Relaxed surfaces of HfNiBi (F-43m)

Miller indices refer to the conventional cell with roughly a = 6.2 Å. A slab's termination, or an adsorbate's site, needn't be the most stable one. Unless it was free, the lattice is the bulk crystal's, which may come from another functional.

A (110) slab (4 Bi, 4 Hf and 4 Ni atoms), relaxed in RPBE:
12
Lattice="4.4759 0 0 0 6.3299 0 0 0 21.7139" pbc="T T F"
Bi 0 3.222 7.231
Hf 0 0.074 7.624
Ni 2.238 1.515 7.666
Hf 2.238 3.15 9.644
Ni 0 4.732 9.69
Bi 2.238 6.297 9.831
Bi 0 3.132 11.883
Ni 2.238 1.567 12.024
Hf 0 6.315 12.07
Ni 0 4.68 14.048
Hf 2.238 3.239 14.09
Bi 2.238 0.057 14.483

A (110) slab with H added as an adsorbate (8 Bi, 1 H, 8 Hf and 8 Ni atoms), relaxed in RPBE with the first 12 atoms held:
25
Lattice="4.4759 6.3299 0 -4.4759 6.3299 0 0 0 21.7139" pbc="T T F"
Bi 0 3.222 5.981
Bi 0 9.552 5.981
Hf 0 0.074 6.374
Hf 0 6.404 6.374
Ni -2.238 7.845 6.416
Ni 2.238 7.845 6.416
Ni 0 4.732 8.44
Hf -2.238 9.479 8.394
Hf 2.238 9.479 8.394
Ni 0 11.061 8.44
Bi -2.238 6.297 8.581
Bi 2.238 6.297 8.581
Bi -0.003 3.138 10.629
Bi 0.004 9.464 10.62
Hf 0.005 6.316 10.828
Ni -2.235 7.906 10.776
Ni 2.236 7.897 10.784
Hf -0.005 12.649 10.805
Hf -2.254 3.255 12.841
Hf 2.268 3.26 12.822
Ni 0 4.682 12.829
Ni -0.019 11.006 12.793
Bi -2.264 6.417 13.21
Bi 2.241 6.404 13.242
H -0.394 3.474 13.87

A (110) slab with H added as an adsorbate (8 Bi, 1 H, 8 Hf and 8 Ni atoms), relaxed in RPBE with the first 12 atoms held:
25
Lattice="4.4759 6.3299 0 -4.4759 6.3299 0 0 0 21.7139" pbc="T T F"
Bi 0 3.222 5.981
Bi 0 9.552 5.981
Hf 0 0.074 6.374
Hf 0 6.404 6.374
Ni -2.238 7.845 6.416
Ni 2.238 7.845 6.416
Ni 0 4.732 8.44
Hf -2.238 9.479 8.394
Hf 2.238 9.479 8.394
Ni 0 11.061 8.44
Bi -2.238 6.297 8.581
Bi 2.238 6.297 8.581
Bi 0 3.134 10.635
Bi 0 9.465 10.611
Hf 0 6.311 10.813
Ni -2.235 7.9 10.783
Ni 2.235 7.9 10.783
Hf 0 12.653 10.82
Hf -2.25 3.251 12.832
Hf 2.25 3.251 12.832
Ni 0 4.661 12.803
Ni 0 11.022 12.809
Bi -2.219 6.404 13.23
Bi 2.219 6.404 13.23
H 0 9.733 13.812
